Relaxed structures from a DFT study of the reaction SiH3CH3(g) → SiH2CH3* + H* (dissociative adsorption) at the two atoms of one dimer (bare Si and bare Si) on clean Si(001)-2×1, with one P atom just under the site

They can include metastable forms and reference structures, such as a clean host or a free molecule. Learned potentials proposed many of the starting structures, and made any amorphous part.

A slab (CH38PSi112, net moment 1 μB), relaxed in r2SCAN+rVV10 with the first 64 atoms held:
152
Lattice="15.3748 0 0 0 15.3748 0 0 0 27.5" pbc="T T F"
H 1.922 0.789 6
H 5.766 0.789 6
H 9.609 0.789 6
H 13.453 0.789 6
H 1.922 3.055 6
H 5.766 3.055 6
H 9.609 3.055 6
H 13.453 3.055 6
H 1.922 4.633 6
H 5.766 4.633 6
H 9.609 4.633 6
H 13.453 4.633 6
H 1.922 6.899 6
H 5.766 6.899 6
H 9.609 6.899 6
H 13.453 6.899 6
H 1.922 8.476 6
H 5.766 8.476 6
H 9.609 8.476 6
H 13.453 8.476 6
H 1.922 10.742 6
H 5.766 10.742 6
H 9.609 10.742 6
H 13.453 10.742 6
H 1.922 12.32 6
H 5.766 12.32 6
H 9.609 12.32 6
H 13.453 12.32 6
H 1.922 14.586 6
H 5.766 14.586 6
H 9.609 14.586 6
H 13.453 14.586 6
Si 1.922 1.922 6.968
Si 5.766 1.922 6.968
Si 9.609 1.922 6.968
Si 13.453 1.922 6.968
Si 1.922 5.766 6.968
Si 5.766 5.766 6.968
Si 9.609 5.766 6.968
Si 13.453 5.766 6.968
Si 1.922 9.609 6.968
Si 5.766 9.609 6.968
Si 9.609 9.609 6.968
Si 13.453 9.609 6.968
Si 1.922 13.453 6.968
Si 5.766 13.453 6.968
Si 9.609 13.453 6.968
Si 13.453 13.453 6.968
Si 0 1.922 8.327
Si 3.844 1.922 8.327
Si 7.687 1.922 8.327
Si 11.531 1.922 8.327
Si 0 5.766 8.327
Si 3.844 5.766 8.327
Si 7.687 5.766 8.327
Si 11.531 5.766 8.327
Si 0 9.609 8.327
Si 3.844 9.609 8.327
Si 7.687 9.609 8.327
Si 11.531 9.609 8.327
Si 0 13.453 8.327
Si 3.844 13.453 8.327
Si 7.687 13.453 8.327
Si 11.531 13.453 8.327
Si 3.902 0 9.681
Si 11.587 0 9.688
Si 15.354 0 9.687
Si 3.863 3.847 9.684
Si 7.63 3.842 9.67
Si 11.56 3.844 9.678
Si 15.323 3.844 9.681
Si 3.899 7.685 9.679
Si 7.673 7.69 9.675
Si 11.587 7.684 9.689
Si 15.357 7.686 9.686
Si 3.855 11.533 9.686
Si 7.632 11.532 9.69
Si 11.541 11.53 9.692
Si 15.308 11.531 9.686
Si 7.67 15.373 9.683
Si 1.949 0 10.943
Si 1.901 3.846 10.948
Si 9.584 3.808 10.919
Si 1.951 7.691 10.947
Si 1.887 11.535 10.947
Si 9.629 15.363 10.949
Si 9.622 7.695 10.952
Si 9.58 11.53 10.968
Si 13.476 -0.001 11.147
Si 5.753 3.83 11.13
Si 13.436 3.838 11.135
Si 5.799 7.711 11.122
Si 13.479 7.689 11.144
Si 5.734 11.546 11.135
Si 13.419 11.529 11.15
Si 5.792 15.371 11.131
Si 9.631 5.735 12.208
Si 1.926 1.922 12.268
Si 9.605 1.907 12.259
Si 1.957 5.769 12.272
Si 1.913 9.612 12.271
Si 9.599 9.605 12.299
Si 1.92 13.457 12.274
Si 9.614 13.453 12.289
Si 5.769 1.914 12.536
Si 5.788 5.777 12.503
Si 13.465 5.757 12.536
Si 5.741 9.622 12.533
Si 13.452 1.926 12.554
Si 13.441 9.605 12.561
Si 5.767 13.463 12.551
Si 13.446 13.452 12.558
P 7.844 5.716 13.66
Si 3.748 1.807 13.791
Si 11.401 1.822 13.774
Si 0.112 2.025 13.8
Si 7.789 2.071 13.777
Si 0.128 5.66 13.798
Si 11.405 5.838 13.76
Si 3.784 5.885 13.821
Si 3.729 9.509 13.796
Si 11.41 9.499 13.82
Si 0.1 9.711 13.808
Si 7.75 9.734 13.787
Si 0.102 13.348 13.806
Si 7.793 13.382 13.805
Si 3.74 13.566 13.801
Si 11.423 13.559 13.818
Si 8.676 0.05 14.529
Si 2.902 3.845 14.518
Si 0.996 7.69 14.538
Si 8.652 7.703 14.456
Si 2.861 11.54 14.53
Si 0.992 15.371 14.534
Si 10.549 11.532 14.551
Si 10.594 3.835 14.661
Si 10.897 0.025 15.249
Si 0.681 3.841 15.243
Si 8.237 3.949 15.222
Si 10.854 7.632 15.233
Si 8.318 11.542 15.243
Si 3.217 0.004 15.261
Si 3.225 7.7 15.269
Si 0.64 11.531 15.252
H 13.222 2.723 16.291
H 11.112 3.9 16.343
H 13.48 5.792 16.428
Si 12.45 3.667 17.123
C 13.228 5.323 17.381
H 14.155 5.195 17.946
H 12.563 5.991 17.93
H 11.947 3.026 18.359

A slab (CH38PSi112, net moment 1 μB), relaxed in r2SCAN+rVV10 with the first 64 atoms held:
152
Lattice="15.3748 0 0 0 15.3748 0 0 0 27.5" pbc="T T F"
H 1.922 0.789 6
H 5.766 0.789 6
H 9.609 0.789 6
H 13.453 0.789 6
H 1.922 3.055 6
H 5.766 3.055 6
H 9.609 3.055 6
H 13.453 3.055 6
H 1.922 4.633 6
H 5.766 4.633 6
H 9.609 4.633 6
H 13.453 4.633 6
H 1.922 6.899 6
H 5.766 6.899 6
H 9.609 6.899 6
H 13.453 6.899 6
H 1.922 8.476 6
H 5.766 8.476 6
H 9.609 8.476 6
H 13.453 8.476 6
H 1.922 10.742 6
H 5.766 10.742 6
H 9.609 10.742 6
H 13.453 10.742 6
H 1.922 12.32 6
H 5.766 12.32 6
H 9.609 12.32 6
H 13.453 12.32 6
H 1.922 14.586 6
H 5.766 14.586 6
H 9.609 14.586 6
H 13.453 14.586 6
Si 1.922 1.922 6.968
Si 5.766 1.922 6.968
Si 9.609 1.922 6.968
Si 13.453 1.922 6.968
Si 1.922 5.766 6.968
Si 5.766 5.766 6.968
Si 9.609 5.766 6.968
Si 13.453 5.766 6.968
Si 1.922 9.609 6.968
Si 5.766 9.609 6.968
Si 9.609 9.609 6.968
Si 13.453 9.609 6.968
Si 1.922 13.453 6.968
Si 5.766 13.453 6.968
Si 9.609 13.453 6.968
Si 13.453 13.453 6.968
Si 0 1.922 8.327
Si 3.844 1.922 8.327
Si 7.687 1.922 8.327
Si 11.531 1.922 8.327
Si 0 5.766 8.327
Si 3.844 5.766 8.327
Si 7.687 5.766 8.327
Si 11.531 5.766 8.327
Si 0 9.609 8.327
Si 3.844 9.609 8.327
Si 7.687 9.609 8.327
Si 11.531 9.609 8.327
Si 0 13.453 8.327
Si 3.844 13.453 8.327
Si 7.687 13.453 8.327
Si 11.531 13.453 8.327
Si 3.907 -0.001 9.681
Si 7.675 -0.001 9.687
Si 11.582 0 9.692
Si 15.351 0 9.688
Si 3.866 3.847 9.688
Si 7.641 3.842 9.679
Si 11.558 3.843 9.683
Si 15.317 3.845 9.685
Si 3.901 7.687 9.675
Si 7.67 7.691 9.669
Si 11.59 7.685 9.684
Si 15.355 7.686 9.686
Si 3.857 11.532 9.686
Si 7.627 11.531 9.684
Si 11.543 11.53 9.687
Si 15.305 11.53 9.683
Si 1.951 0.001 10.937
Si 1.899 3.846 10.947
Si 9.594 3.811 10.942
Si 1.953 7.688 10.938
Si 9.623 7.693 10.934
Si 1.885 11.534 10.941
Si 9.578 11.527 10.95
Si 9.631 15.37 10.966
Si 5.758 3.827 11.134
Si 13.431 3.841 11.145
Si 5.796 7.709 11.117
Si 13.477 7.685 11.143
Si 5.737 11.541 11.138
Si 13.419 11.527 11.146
Si 5.795 15.373 11.137
Si 13.473 0.003 11.151
Si 9.676 5.751 12.213
Si 1.926 1.92 12.269
Si 9.626 1.912 12.297
Si 1.958 5.772 12.272
Si 1.915 9.609 12.264
Si 9.599 9.604 12.267
Si 9.598 13.442 12.281
Si 1.917 13.456 12.269
Si 5.796 5.781 12.501
Si 13.446 5.764 12.549
Si 5.754 9.617 12.538
Si 5.776 1.912 12.55
Si 13.441 1.927 12.564
Si 13.434 9.601 12.554
Si 13.443 13.45 12.552
Si 5.77 13.457 12.556
P 7.868 5.714 13.626
Si 3.747 1.81 13.795
Si 11.412 1.865 13.818
Si 0.108 2.029 13.799
Si 7.795 2.063 13.799
Si 0.12 5.661 13.797
Si 11.407 5.842 13.801
Si 3.788 5.878 13.822
Si 3.733 9.51 13.793
Si 11.399 9.484 13.805
Si 0.097 9.71 13.802
Si 7.783 9.708 13.773
Si 0.099 13.348 13.803
Si 7.793 13.357 13.817
Si 11.416 13.547 13.809
Si 3.737 13.568 13.8
Si 0.989 0 14.536
Si 8.674 0.032 14.539
Si 2.881 3.844 14.531
Si 0.996 7.687 14.54
Si 2.85 11.54 14.53
Si 10.529 11.518 14.526
Si 8.612 7.667 14.601
Si 10.653 3.863 14.774
Si 10.89 0.01 15.216
Si 0.657 3.846 15.248
Si 8.285 3.968 15.193
Si 3.216 0.003 15.263
Si 3.231 7.701 15.266
Si 10.891 7.655 15.272
Si 0.628 11.529 15.253
Si 8.308 11.511 15.251
H 7.646 7.296 16.009
H 6.045 5.327 17.641
Si 7.782 7.053 17.552
H 8.965 6.194 17.737
H 5.325 6.946 17.738
H 8.024 8.431 18.035
C 6.16 6.324 18.065
H 6.125 6.247 19.155

A slab (CH38PSi112, net moment 1 μB), relaxed in r2SCAN+rVV10 with the first 64 atoms held:
152
Lattice="15.3748 0 0 0 15.3748 0 0 0 27.5" pbc="T T F"
H 1.922 0.789 6
H 5.766 0.789 6
H 9.609 0.789 6
H 13.453 0.789 6
H 1.922 3.055 6
H 5.766 3.055 6
H 9.609 3.055 6
H 13.453 3.055 6
H 1.922 4.633 6
H 5.766 4.633 6
H 9.609 4.633 6
H 13.453 4.633 6
H 1.922 6.899 6
H 5.766 6.899 6
H 9.609 6.899 6
H 13.453 6.899 6
H 1.922 8.476 6
H 5.766 8.476 6
H 9.609 8.476 6
H 13.453 8.476 6
H 1.922 10.742 6
H 5.766 10.742 6
H 9.609 10.742 6
H 13.453 10.742 6
H 1.922 12.32 6
H 5.766 12.32 6
H 9.609 12.32 6
H 13.453 12.32 6
H 1.922 14.586 6
H 5.766 14.586 6
H 9.609 14.586 6
H 13.453 14.586 6
Si 1.922 1.922 6.968
Si 5.766 1.922 6.968
Si 9.609 1.922 6.968
Si 13.453 1.922 6.968
Si 1.922 5.766 6.968
Si 5.766 5.766 6.968
Si 9.609 5.766 6.968
Si 13.453 5.766 6.968
Si 1.922 9.609 6.968
Si 5.766 9.609 6.968
Si 9.609 9.609 6.968
Si 13.453 9.609 6.968
Si 1.922 13.453 6.968
Si 5.766 13.453 6.968
Si 9.609 13.453 6.968
Si 13.453 13.453 6.968
Si 0 1.922 8.327
Si 3.844 1.922 8.327
Si 7.687 1.922 8.327
Si 11.531 1.922 8.327
Si 0 5.766 8.327
Si 3.844 5.766 8.327
Si 7.687 5.766 8.327
Si 11.531 5.766 8.327
Si 0 9.609 8.327
Si 3.844 9.609 8.327
Si 7.687 9.609 8.327
Si 11.531 9.609 8.327
Si 0 13.453 8.327
Si 3.844 13.453 8.327
Si 7.687 13.453 8.327
Si 11.531 13.453 8.327
Si 3.906 0 9.681
Si 7.673 0 9.685
Si 11.582 -0.001 9.69
Si 15.352 0 9.688
Si 3.869 3.848 9.689
Si 7.64 3.841 9.678
Si 11.556 3.844 9.684
Si 15.319 3.844 9.682
Si 3.902 7.687 9.678
Si 7.673 7.69 9.676
Si 11.582 7.686 9.691
Si 15.354 7.687 9.686
Si 3.854 11.533 9.683
Si 7.623 11.531 9.678
Si 11.542 11.528 9.685
Si 15.305 11.53 9.681
Si 1.951 0.002 10.939
Si 1.901 3.847 10.944
Si 9.59 3.802 10.945
Si 1.952 7.69 10.942
Si 1.884 11.535 10.939
Si 9.573 11.527 10.939
Si 9.619 7.691 10.959
Si 9.627 15.363 10.96
Si 5.795 0.002 11.134
Si 13.474 -0.001 11.146
Si 5.76 3.832 11.138
Si 13.434 3.835 11.139
Si 5.799 7.711 11.123
Si 13.476 7.687 11.144
Si 5.732 11.548 11.13
Si 13.42 11.528 11.142
Si 9.655 5.735 12.231
Si 1.929 1.923 12.268
Si 9.626 1.899 12.294
Si 1.959 5.771 12.27
Si 1.914 9.613 12.265
Si 9.586 9.612 12.275
Si 9.594 13.438 12.265
Si 1.919 13.456 12.267
Si 5.782 1.915 12.55
Si 5.797 5.783 12.51
Si 13.465 5.758 12.538
Si 5.753 9.628 12.531
Si 13.44 13.447 12.549
Si 5.777 13.462 12.548
Si 13.449 1.922 12.558
Si 13.438 9.607 12.556
P 7.853 5.729 13.674
Si 3.751 1.817 13.794
Si 11.425 1.823 13.811
Si 0.111 2.034 13.798
Si 7.801 2.058 13.8
Si 0.127 5.659 13.798
Si 11.428 5.81 13.78
Si 3.785 5.879 13.822
Si 3.734 9.512 13.792
Si 11.388 9.52 13.785
Si 0.098 9.714 13.805
Si 7.755 9.776 13.801
Si 0.098 13.354 13.796
Si 7.798 13.355 13.807
Si 11.397 13.536 13.774
Si 3.744 13.57 13.794
Si 8.678 7.736 14.396
Si 0.991 0.005 14.53
Si 8.683 0.025 14.517
Si 2.882 3.846 14.535
Si 1.002 7.69 14.532
Si 2.864 11.544 14.53
Si 10.621 3.83 14.68
Si 10.591 11.533 14.701
Si 8.3 3.941 15.227
Si 10.858 7.648 15.18
Si 0.638 11.539 15.245
Si 10.901 15.354 15.22
Si 3.216 0.005 15.251
Si 0.656 3.847 15.254
Si 3.229 7.703 15.261
Si 8.272 11.554 15.319
H 11.45 11.688 16.22
H 13.204 9.302 16.878
H 13.943 10.781 17.521
H 10.32 9.988 17.554
Si 11.476 10.902 17.572
C 13.126 10.07 17.65
H 11.285 12.01 18.534
H 13.24 9.583 18.622
